Relaxed structures: Si0.875Ge0.125/Si0.625Ge0.375 on Si0.75Ge0.25(001)

Each layer is strained to the substrate's lattice, and an alloy is one quasirandom cell.

A superlattice of the two layers (Ge21Si75), relaxed in r2SCAN:
96
Lattice="7.7584 0 0 0 7.7584 0 0 0 32.8615" pbc="T T T"
Si 0.009 0 0.679
Si 3.87 0.004 0.68
Si 0 3.878 0.667
Si 3.879 3.874 0.668
Si 1.938 0 2.037
Si 1.938 3.878 2.014
Si 5.821 3.881 2.022
Si 5.821 7.756 2.022
Si 1.917 1.947 3.359
Si 5.842 1.939 3.366
Si 1.942 5.81 3.378
Si 5.817 5.818 3.382
Si 0.008 1.944 4.731
Ge 3.872 1.944 4.734
Si 0.004 5.813 4.727
Si 3.876 5.812 4.74
Si 0.004 3.881 6.091
Si 3.876 3.899 6.119
Si 3.851 7.737 6.096
Si 0.029 7.754 6.067
Ge 5.826 0.016 7.441
Si 5.826 3.863 7.443
Si 1.933 3.886 7.463
Si 1.933 7.75 7.461
Si 1.917 1.94 8.801
Si 5.843 1.965 8.821
Si 1.937 5.818 8.829
Ge 5.822 5.791 8.852
Si 0.005 1.945 10.183
Ge 3.876 1.945 10.19
Si 0.029 5.814 10.205
Si 3.851 5.814 10.215
Si 0.002 0 11.533
Si 0.011 3.881 11.547
Si 3.87 3.9 11.584
Si 3.878 7.738 11.572
Si 1.927 3.884 12.921
Si 5.832 3.888 12.904
Si 1.927 7.754 12.899
Si 5.833 7.75 12.903
Si 1.908 1.931 14.239
Si 5.852 1.941 14.24
Si 1.927 5.828 14.269
Si 5.833 5.819 14.273
Si 0.006 1.935 15.625
Ge 3.875 1.935 15.588
Si 0.004 5.824 15.644
Si 3.877 5.826 15.598
Si 0.001 0.006 16.996
Si 0.03 3.874 16.976
Ge 3.849 3.903 17.005
Ge 3.88 7.737 17.028
Si 1.904 0.001 18.387
Si 5.855 0.02 18.38
Si 1.903 3.879 18.396
Ge 5.856 3.858 18.377
Si 1.921 1.933 19.745
Si 1.916 5.826 19.738
Si 5.836 1.915 19.765
Ge 5.841 5.845 19.781
Si 0.003 1.931 21.137
Si 3.876 1.929 21.072
Si 3.84 5.827 21.091
Si 0.039 5.826 21.158
Ge 3.871 0.002 22.494
Si 0.028 3.879 22.48
Ge 3.847 3.874 22.462
Si 0.007 7.757 22.507
Si 1.914 0.023 23.875
Si 1.913 3.855 23.873
Ge 5.842 3.912 23.869
Si 5.843 7.729 23.871
Si 1.922 1.935 25.226
Ge 1.948 5.823 25.248
Ge 5.835 1.914 25.254
Si 5.809 5.846 25.278
Ge 3.84 1.933 26.626
Si 3.894 5.83 26.635
Ge 0.04 1.933 26.692
Ge 7.74 5.828 26.698
Ge 3.849 3.904 28.039
Si 0.011 0.004 28.104
Si 0.029 3.878 28.076
Ge 3.869 7.737 28.07
Si 5.837 0.027 29.44
Ge 5.837 3.851 29.441
Si 1.921 3.889 29.462
Si 1.922 7.75 29.473
Si 1.938 1.941 30.809
Si 5.819 1.913 30.836
Si 1.935 5.818 30.827
Ge 5.823 5.847 30.834
Si 0.005 1.934 32.178
Si 3.873 1.934 32.174
Si 0.025 5.822 32.201
Si 3.854 5.822 32.197
